Relaxed structures from a DFT study of the N vacancy at the threading edge (a-type) dislocation in GaN (P63mc)

They can include metastable forms and reference structures, such as a clean host or a free molecule. Learned potentials proposed many of the starting structures, and made any amorphous part.

The defect in the perfect supercell (Ga336N335, charge +2, net moment 1 μB), relaxed in r2SCAN:
671
Lattice="17.5099 -19.2996 0 20.6935 19.2996 0 0 0 10.3674" pbc="T T T"
Ga 22.327 -14.696 0.008
Ga 11.129 -11.941 0
Ga 14.298 -11.919 0.008
Ga 17.511 -11.924 0.018
Ga 20.724 -11.918 0.008
Ga 23.892 -11.941 0
Ga 12.727 -9.181 -0.001
Ga 15.918 -9.177 0.002
Ga 19.104 -9.177 0.002
Ga 1.604 -0.961 0.008
Ga 36.6 -0.961 0.008
Ga 4.788 -0.928 0.002
Ga 33.416 -0.929 0.002
Ga 3.205 1.825 0.018
Ga 6.381 1.831 0.002
Ga 31.823 1.83 0.002
Ga 34.999 1.824 0.018
Ga 33.388 4.603 0.008
Ga 20.694 15.606 0
Ga 17.51 -17.65 0.072
Ga 15.758 -14.613 0.072
Ga 19.264 -14.612 0.072
N 9.552 -9.192 1.949
N 25.47 -9.192 1.948
N 7.96 -6.435 1.948
N 11.143 -6.435 1.948
N 14.326 -6.434 1.949
N 17.511 -6.434 1.95
N 20.695 -6.434 1.949
N 23.878 -6.434 1.948
N 27.061 -6.435 1.947
N 30.245 -6.435 1.947
N 6.368 -3.678 1.95
N 9.551 -3.678 1.948
N 12.735 -3.677 1.948
N 15.919 -3.677 1.947
N 19.103 -3.677 1.947
N 22.286 -3.677 1.947
N 25.47 -3.677 1.947
N 28.653 -3.678 1.947
N 31.837 -3.678 1.949
N 11.143 -0.92 1.948
N 14.327 -0.92 1.946
N 17.511 -0.92 1.946
N 20.694 -0.92 1.946
N 23.878 -0.92 1.946
N 27.061 -0.92 1.947
N 30.245 -0.921 1.95
N 9.552 1.837 1.949
N 12.735 1.837 1.946
N 15.919 1.837 1.945
N 19.102 1.837 1.945
N 22.286 1.837 1.945
N 25.469 1.837 1.946
N 28.653 1.837 1.949
N 11.144 4.594 1.947
N 14.327 4.594 1.946
N 17.511 4.594 1.945
N 20.694 4.594 1.945
N 23.878 4.594 1.946
N 27.061 4.594 1.947
N 9.551 7.351 1.948
N 12.735 7.351 1.946
N 15.919 7.351 1.945
N 19.102 7.351 1.945
N 22.286 7.351 1.946
N 25.47 7.351 1.947
N 28.654 7.351 1.949
N 11.143 10.108 1.947
N 14.327 10.108 1.946
N 17.511 10.108 1.946
N 20.694 10.108 1.946
N 23.878 10.108 1.947
N 27.061 10.108 1.948
N 15.919 12.865 1.948
N 19.103 12.865 1.948
N 22.286 12.865 1.948
N 25.469 12.865 1.948
N 17.511 -17.463 1.969
N 15.919 -14.706 1.969
N 19.103 -14.706 1.969
N 22.285 -14.706 1.956
N 11.144 -11.949 1.952
N 14.328 -11.95 1.956
N 17.511 -11.945 1.962
N 20.694 -11.949 1.956
N 23.877 -11.949 1.952
N 12.735 -9.192 1.951
N 15.918 -9.191 1.954
N 19.103 -9.191 1.954
N 22.286 -9.192 1.951
N 1.592 -0.92 1.956
N 4.776 -0.921 1.954
N 7.96 -0.921 1.95
N 33.428 -0.922 1.954
N 36.613 -0.92 1.956
N 3.187 1.835 1.962
N 6.369 1.837 1.954
N 31.836 1.837 1.954
N 35.018 1.835 1.962
N 7.96 4.594 1.951
N 30.245 4.594 1.951
N 33.43 4.593 1.956
N 17.511 15.622 1.951
N 20.694 15.623 1.952
N 23.878 15.622 1.951
Ga 14.297 -15.64 2.61
Ga 17.511 -15.625 2.599
Ga 20.724 -15.639 2.61
Ga 12.724 -12.862 2.598
Ga 22.297 -12.861 2.598
Ga 15.917 -12.835 2.61
Ga 19.105 -12.834 2.61
Ga 11.138 -10.106 2.59
Ga 14.322 -10.096 2.595
Ga 17.511 -10.088 2.597
Ga 20.7 -10.095 2.595
Ga 23.884 -10.105 2.59
Ga 27.065 -10.109 2.587
Ga 9.551 -7.352 2.588
Ga 25.471 -7.351 2.587
Ga 28.653 -7.354 2.586
Ga 12.733 -7.347 2.589
Ga 15.918 -7.342 2.59
Ga 19.104 -7.341 2.59
Ga 22.289 -7.346 2.588
Ga 4.78 -4.603 2.589
Ga 7.963 -4.599 2.588
Ga 11.145 -4.594 2.587
Ga 14.328 -4.591 2.587
Ga 17.511 -4.589 2.587
Ga 20.695 -4.59 2.586
Ga 23.878 -4.593 2.586
Ga 27.06 -4.597 2.586
Ga 30.241 -4.6 2.587
Ga 3.195 -1.852 2.595
Ga 35.01 -1.852 2.595
Ga 6.377 -1.846 2.59
Ga 9.557 -1.841 2.587
Ga 12.738 -1.837 2.586
Ga 15.92 -1.836 2.585
Ga 19.103 -1.835 2.585
Ga 22.285 -1.837 2.585
Ga 25.467 -1.839 2.585
Ga 28.647 -1.842 2.587
Ga 31.827 -1.847 2.59
Ga 1.62 0.899 2.61
Ga 4.796 0.907 2.597
Ga 7.971 0.914 2.59
Ga 11.15 0.917 2.587
Ga 14.33 0.919 2.585
Ga 17.512 0.92 2.584
Ga 20.693 0.919 2.584
Ga 23.875 0.918 2.585
Ga 27.055 0.916 2.586
Ga 30.233 0.913 2.59
Ga 33.409 0.906 2.597
Ga 36.584 0.899 2.61
Ga 6.384 3.672 2.595
Ga 9.56 3.674 2.588
Ga 12.74 3.675 2.585
Ga 15.921 3.675 2.584
Ga 19.102 3.675 2.584
Ga 22.284 3.675 2.584
Ga 25.465 3.674 2.585
Ga 28.644 3.673 2.588
Ga 31.821 3.671 2.595
Ga 7.968 6.434 2.59
Ga 11.148 6.432 2.586
Ga 14.329 6.431 2.585
Ga 17.511 6.431 2.584
Ga 20.693 6.431 2.584
Ga 23.875 6.431 2.585
Ga 27.056 6.432 2.587
Ga 30.237 6.433 2.59
Ga 12.737 9.188 2.585
Ga 15.919 9.187 2.585
Ga 19.102 9.186 2.585
Ga 22.285 9.186 2.585
Ga 25.468 9.187 2.586
Ga 28.65 9.19 2.587
Ga 14.325 11.943 2.586
Ga 17.509 11.941 2.586
Ga 20.694 11.941 2.587
Ga 23.878 11.941 2.587
Ga 27.062 11.944 2.587
Ga 15.914 14.696 2.588
Ga 19.1 14.694 2.59
Ga 22.287 14.695 2.59
Ga 20.694 17.447 2.598
N 12.736 -12.868 4.549
N 22.286 -12.868 4.548
N 11.144 -10.111 4.543
N 14.327 -10.11 4.546
N 17.511 -10.109 4.548
N 20.694 -10.109 4.546
N 23.877 -10.111 4.543
N 27.061 -10.111 4.54
N 9.552 -7.354 4.54
N 12.736 -7.353 4.541
N 15.919 -7.352 4.543
N 19.102 -7.352 4.542
N 22.286 -7.353 4.541
N 25.469 -7.354 4.54
N 28.653 -7.354 4.539
N 4.777 -4.597 4.542
N 7.961 -4.597 4.54
N 11.144 -4.596 4.54
N 14.327 -4.596 4.54
N 17.511 -4.596 4.54
N 20.694 -4.596 4.539
N 23.877 -4.596 4.539
N 27.061 -4.597 4.539
N 30.244 -4.597 4.54
N 3.186 -1.84 4.546
N 6.369 -1.84 4.543
N 9.552 -1.84 4.54
N 12.736 -1.839 4.539
N 15.919 -1.839 4.538
N 19.102 -1.839 4.538
N 22.286 -1.839 4.538
N 25.469 -1.839 4.538
N 28.652 -1.84 4.54
N 31.836 -1.84 4.542
N 35.019 -1.84 4.546
N 4.777 0.917 4.548
N 7.961 0.917 4.543
N 11.144 0.918 4.539
N 14.327 0.918 4.538
N 17.511 0.918 4.537
N 20.694 0.918 4.537
N 23.877 0.918 4.537
N 27.061 0.917 4.539
N 30.244 0.917 4.542
N 33.427 0.917 4.548
N 6.369 3.674 4.546
N 9.552 3.674 4.541
N 12.736 3.675 4.538
N 15.919 3.675 4.537
N 19.102 3.675 4.537
N 22.286 3.675 4.537
N 25.469 3.675 4.538
N 28.653 3.674 4.541
N 31.836 3.674 4.546
N 7.96 6.431 4.543
N 11.143 6.432 4.539
N 14.327 6.432 4.538
N 17.511 6.432 4.537
N 20.694 6.432 4.537
N 23.878 6.432 4.538
N 27.062 6.432 4.539
N 30.245 6.431 4.543
N 12.735 9.189 4.538
N 15.918 9.189 4.538
N 19.102 9.189 4.538
N 22.286 9.189 4.538
N 25.47 9.189 4.539
N 28.654 9.189 4.54
N 14.326 11.946 4.539
N 17.51 11.946 4.539
N 20.694 11.946 4.54
N 23.878 11.946 4.54
N 27.062 11.946 4.54
N 15.918 14.703 4.541
N 19.102 14.703 4.543
N 22.286 14.703 4.543
N 20.694 17.46 4.548
N 14.323 -15.627 4.555
N 17.511 -15.625 4.559
N 20.699 -15.627 4.555
N 15.918 -12.863 4.555
N 19.103 -12.863 4.555
N 1.597 0.915 4.555
N 36.608 0.915 4.555
Ga 17.511 -17.487 5.159
Ga 15.898 -14.694 5.159
Ga 19.123 -14.694 5.159
Ga 22.306 -14.7 5.188
Ga 11.132 -11.943 5.183
Ga 14.312 -11.935 5.188
Ga 17.511 -11.931 5.19
Ga 20.709 -11.935 5.188
Ga 23.889 -11.942 5.183
Ga 9.546 -9.189 5.18
Ga 12.728 -9.184 5.182
Ga 15.916 -9.18 5.184
Ga 19.106 -9.179 5.184
Ga 22.294 -9.183 5.181
Ga 25.475 -9.188 5.179
Ga 7.959 -6.436 5.179
Ga 11.141 -6.431 5.179
Ga 14.325 -6.428 5.18
Ga 17.511 -6.426 5.18
Ga 20.697 -6.427 5.179
Ga 23.881 -6.43 5.178
Ga 27.063 -6.434 5.178
Ga 30.244 -6.437 5.178
Ga 6.371 -3.682 5.18
Ga 9.554 -3.678 5.179
Ga 12.736 -3.675 5.178
Ga 15.919 -3.673 5.178
Ga 19.103 -3.672 5.178
Ga 22.287 -3.674 5.177
Ga 25.469 -3.676 5.177
Ga 28.651 -3.679 5.178
Ga 31.833 -3.683 5.18
Ga 1.597 -0.94 5.188
Ga 4.784 -0.929 5.184
Ga 7.966 -0.923 5.181
Ga 11.147 -0.92 5.178
Ga 14.329 -0.918 5.177
Ga 17.512 -0.917 5.176
Ga 20.694 -0.918 5.176
Ga 23.876 -0.919 5.177
Ga 27.057 -0.921 5.178
Ga 30.238 -0.924 5.18
Ga 33.42 -0.929 5.184
Ga 36.608 -0.94 5.188
Ga 3.199 1.828 5.19
Ga 6.38 1.834 5.184
Ga 9.559 1.836 5.18
Ga 12.739 1.838 5.177
Ga 15.921 1.838 5.176
Ga 19.103 1.838 5.176
Ga 22.284 1.838 5.176
Ga 25.465 1.837 5.177
Ga 28.645 1.836 5.179
Ga 31.825 1.833 5.184
Ga 35.005 1.828 5.19
Ga 7.971 4.596 5.181
Ga 11.15 4.595 5.178
Ga 14.33 4.594 5.176
Ga 17.512 4.594 5.176
Ga 20.693 4.593 5.176
Ga 23.875 4.593 5.176
Ga 27.055 4.594 5.178
Ga 30.233 4.595 5.181
Ga 33.409 4.599 5.188
Ga 15.92 7.35 5.176
Ga 19.102 7.349 5.176
Ga 22.284 7.349 5.176
Ga 9.559 7.353 5.179
Ga 12.739 7.351 5.177
Ga 25.466 7.35 5.177
Ga 28.646 7.352 5.179
Ga 11.146 10.108 5.178
Ga 14.328 10.106 5.177
Ga 17.51 10.104 5.177
Ga 20.693 10.104 5.177
Ga 23.876 10.105 5.178
Ga 27.058 10.107 5.178
Ga 15.917 12.859 5.178
Ga 19.101 12.857 5.179
Ga 22.286 12.857 5.179
Ga 25.47 12.86 5.179
Ga 17.507 15.611 5.181
Ga 20.694 15.609 5.183
Ga 23.881 15.611 5.182
N 17.51 -17.473 7.149
N 15.91 -14.701 7.149
N 19.111 -14.7 7.149
N 22.285 -14.705 7.142
N 11.144 -11.949 7.137
N 14.327 -11.95 7.142
N 17.511 -11.948 7.145
N 20.694 -11.949 7.142
N 23.878 -11.949 7.136
N 9.551 -9.192 7.133
N 12.735 -9.192 7.135
N 15.919 -9.191 7.137
N 19.102 -9.191 7.137
N 22.287 -9.191 7.135
N 25.47 -9.192 7.132
N 7.96 -6.435 7.132
N 11.143 -6.435 7.132
N 14.327 -6.434 7.133
N 17.511 -6.434 7.133
N 20.695 -6.434 7.133
N 23.878 -6.434 7.131
N 27.062 -6.435 7.131
N 30.245 -6.435 7.131
N 6.368 -3.678 7.133
N 9.552 -3.678 7.132
N 12.735 -3.677 7.131
N 15.919 -3.677 7.131
N 19.103 -3.677 7.131
N 22.286 -3.677 7.13
N 25.47 -3.677 7.13
N 28.653 -3.678 7.131
N 31.837 -3.678 7.133
N 1.592 -0.92 7.142
N 4.776 -0.921 7.138
N 7.96 -0.921 7.134
N 11.143 -0.92 7.131
N 14.327 -0.92 7.13
N 17.511 -0.92 7.129
N 20.694 -0.92 7.129
N 23.878 -0.92 7.13
N 27.061 -0.92 7.131
N 30.245 -0.921 7.133
N 33.428 -0.921 7.137
N 36.613 -0.92 7.142
N 3.185 1.836 7.145
N 6.368 1.837 7.137
N 9.552 1.837 7.133
N 12.735 1.837 7.13
N 15.919 1.837 7.129
N 19.102 1.837 7.129
N 22.286 1.837 7.129
N 25.469 1.837 7.13
N 28.653 1.837 7.133
N 31.836 1.836 7.137
N 35.02 1.836 7.145
N 7.96 4.594 7.135
N 11.144 4.594 7.131
N 14.327 4.594 7.129
N 17.511 4.594 7.129
N 20.694 4.594 7.129
N 23.878 4.594 7.129
N 27.061 4.594 7.131
N 30.245 4.594 7.135
N 33.429 4.594 7.142
N 9.552 7.351 7.132
N 12.735 7.351 7.13
N 15.919 7.351 7.129
N 19.102 7.351 7.129
N 22.286 7.351 7.129
N 25.469 7.351 7.13
N 28.653 7.351 7.133
N 11.143 10.108 7.131
N 14.327 10.108 7.13
N 17.511 10.108 7.13
N 20.694 10.108 7.13
N 23.878 10.108 7.131
N 27.061 10.108 7.131
N 15.919 12.865 7.131
N 19.102 12.865 7.132
N 22.286 12.865 7.132
N 25.469 12.864 7.132
N 17.511 15.621 7.135
N 20.694 15.622 7.136
N 23.878 15.621 7.135
Ga 17.511 -15.625 7.541
Ga 14.304 -15.634 7.77
Ga 20.717 -15.633 7.77
Ga 12.724 -12.862 7.776
Ga 22.297 -12.861 7.776
Ga 15.915 -12.844 7.77
Ga 19.107 -12.843 7.77
Ga 11.138 -10.106 7.773
Ga 14.323 -10.097 7.772
Ga 17.511 -10.092 7.777
Ga 20.699 -10.096 7.772
Ga 23.884 -10.105 7.772
Ga 27.065 -10.109 7.77
Ga 9.551 -7.352 7.771
Ga 25.471 -7.351 7.77
Ga 28.653 -7.354 7.769
Ga 12.734 -7.347 7.771
Ga 15.918 -7.342 7.773
Ga 19.104 -7.342 7.772
Ga 22.289 -7.346 7.771
Ga 4.78 -4.603 7.771
Ga 7.963 -4.599 7.771
Ga 11.145 -4.594 7.77
Ga 14.328 -4.591 7.77
Ga 17.511 -4.589 7.77
Ga 20.695 -4.59 7.77
Ga 23.878 -4.593 7.769
Ga 27.06 -4.596 7.769
Ga 30.241 -4.6 7.77
Ga 3.194 -1.851 7.772
Ga 35.011 -1.851 7.772
Ga 6.377 -1.845 7.773
Ga 9.557 -1.841 7.771
Ga 12.738 -1.838 7.769
Ga 15.92 -1.836 7.769
Ga 19.103 -1.835 7.768
Ga 22.285 -1.837 7.768
Ga 25.467 -1.839 7.769
Ga 28.647 -1.842 7.77
Ga 31.828 -1.846 7.772
Ga 1.611 0.902 7.77
Ga 4.793 0.909 7.777
Ga 7.97 0.914 7.773
Ga 11.149 0.917 7.77
Ga 14.33 0.919 7.769
Ga 17.512 0.92 7.768
Ga 20.693 0.919 7.768
Ga 23.875 0.918 7.768
Ga 27.055 0.916 7.77
Ga 30.234 0.913 7.772
Ga 33.412 0.908 7.777
Ga 36.593 0.902 7.77
Ga 6.383 3.672 7.772
Ga 9.56 3.674 7.771
Ga 12.74 3.675 7.769
Ga 15.921 3.675 7.768
Ga 19.102 3.675 7.767
Ga 22.284 3.675 7.768
Ga 25.465 3.674 7.769
Ga 28.645 3.673 7.771
Ga 31.822 3.672 7.772
Ga 7.968 6.434 7.772
Ga 11.148 6.432 7.77
Ga 14.329 6.431 7.768
Ga 17.511 6.431 7.768
Ga 20.693 6.431 7.768
Ga 23.875 6.431 7.769
Ga 27.056 6.431 7.77
Ga 30.237 6.433 7.773
Ga 12.737 9.188 7.769
Ga 15.919 9.187 7.768
Ga 19.102 9.186 7.769
Ga 22.285 9.186 7.769
Ga 25.468 9.187 7.769
Ga 28.65 9.19 7.771
Ga 14.325 11.943 7.769
Ga 17.509 11.941 7.77
Ga 20.694 11.941 7.77
Ga 23.878 11.942 7.77
Ga 27.062 11.944 7.77
Ga 15.914 14.696 7.771
Ga 19.1 14.694 7.772
Ga 22.288 14.695 7.773
Ga 20.694 17.447 7.776
N 14.331 -15.634 9.73
N 20.69 -15.633 9.73
N 12.738 -12.869 9.732
N 15.928 -12.867 9.73
N 19.093 -12.866 9.73
N 22.283 -12.869 9.732
N 11.145 -10.111 9.726
N 14.33 -10.107 9.727
N 17.511 -10.112 9.731
N 20.691 -10.107 9.727
N 23.876 -10.111 9.726
N 27.06 -10.111 9.723
N 9.553 -7.354 9.724
N 12.736 -7.353 9.725
N 15.92 -7.352 9.726
N 19.102 -7.352 9.726
N 22.285 -7.352 9.724
N 25.469 -7.354 9.723
N 28.652 -7.354 9.722
N 4.778 -4.597 9.725
N 7.961 -4.597 9.724
N 11.144 -4.596 9.723
N 14.328 -4.596 9.723
N 17.511 -4.595 9.723
N 20.694 -4.596 9.723
N 23.877 -4.596 9.722
N 27.06 -4.597 9.722
N 30.244 -4.597 9.723
N 3.189 -1.839 9.727
N 6.37 -1.839 9.726
N 9.553 -1.84 9.724
N 12.736 -1.839 9.723
N 15.919 -1.839 9.722
N 19.102 -1.839 9.721
N 22.286 -1.839 9.721
N 25.469 -1.839 9.722
N 28.652 -1.84 9.723
N 31.835 -1.84 9.726
N 35.016 -1.839 9.727
N 1.598 0.925 9.73
N 4.775 0.918 9.731
N 7.961 0.917 9.726
N 11.144 0.917 9.723
N 14.327 0.918 9.721
N 17.511 0.918 9.721
N 20.694 0.918 9.721
N 23.877 0.918 9.721
N 27.061 0.917 9.723
N 30.244 0.916 9.726
N 33.43 0.918 9.731
N 36.607 0.925 9.73
N 6.37 3.67 9.727
N 9.552 3.674 9.724
N 12.735 3.675 9.722
N 15.919 3.675 9.721
N 19.102 3.675 9.72
N 22.286 3.675 9.721
N 25.469 3.675 9.722
N 28.653 3.674 9.724
N 31.835 3.67 9.727
N 7.959 6.431 9.726
N 11.143 6.431 9.723
N 14.327 6.432 9.721
N 17.511 6.432 9.721
N 20.694 6.432 9.721
N 23.878 6.432 9.722
N 27.062 6.431 9.723
N 30.246 6.431 9.726
N 12.734 9.189 9.722
N 15.918 9.189 9.721
N 19.102 9.189 9.722
N 22.286 9.189 9.722
N 25.47 9.189 9.723
N 28.654 9.188 9.724
N 14.326 11.946 9.722
N 17.51 11.947 9.723
N 20.694 11.947 9.723
N 23.878 11.946 9.723
N 27.062 11.946 9.723
N 15.917 14.703 9.724
N 19.102 14.704 9.726
N 22.287 14.704 9.726
N 20.694 17.463 9.732
Ga 9.546 -9.189 10.364
Ga 22.295 -9.18 10.366
Ga 25.475 -9.187 10.363
Ga 7.959 -6.436 10.363
Ga 11.141 -6.431 10.363
Ga 14.326 -6.427 10.364
Ga 17.511 -6.425 10.364
Ga 20.696 -6.426 10.363
Ga 23.881 -6.429 10.362
Ga 27.062 -6.434 10.361
Ga 30.244 -6.437 10.361
Ga 6.372 -3.682 10.364
Ga 9.554 -3.678 10.363
Ga 12.736 -3.674 10.362
Ga 15.919 -3.672 10.362
Ga 19.103 -3.672 10.361
Ga 22.287 -3.674 10.361
Ga 25.469 -3.676 10.361
Ga 28.65 -3.679 10.362
Ga 31.832 -3.683 10.364
Ga 7.967 -0.924 10.365
Ga 11.148 -0.92 10.362
Ga 14.329 -0.918 10.361
Ga 17.512 -0.917 10.36
Ga 20.694 -0.918 10.36
Ga 23.876 -0.919 10.36
Ga 27.057 -0.921 10.362
Ga 30.237 -0.925 10.364
Ga 9.56 1.836 10.364
Ga 12.739 1.837 10.361
Ga 15.921 1.838 10.36
Ga 19.103 1.838 10.359
Ga 22.284 1.838 10.36
Ga 25.465 1.837 10.361
Ga 28.645 1.835 10.363
Ga 7.975 4.596 10.366
Ga 11.15 4.595 10.362
Ga 14.33 4.594 10.36
Ga 17.511 4.594 10.359
Ga 20.693 4.593 10.359
Ga 23.875 4.593 10.36
Ga 27.054 4.594 10.362
Ga 30.23 4.595 10.366
Ga 15.92 7.35 10.36
Ga 19.102 7.349 10.36
Ga 22.284 7.349 10.36
Ga 9.559 7.353 10.363
Ga 12.739 7.351 10.361
Ga 25.466 7.35 10.361
Ga 28.646 7.352 10.363
Ga 11.146 10.108 10.361
Ga 14.328 10.106 10.361
Ga 17.51 10.104 10.361
Ga 20.693 10.104 10.361
Ga 23.876 10.104 10.361
Ga 27.059 10.107 10.362
Ga 15.917 12.859 10.362
Ga 19.101 12.857 10.363
Ga 22.286 12.857 10.363
Ga 25.47 12.86 10.363
Ga 17.505 15.608 10.366
Ga 23.882 15.609 10.366
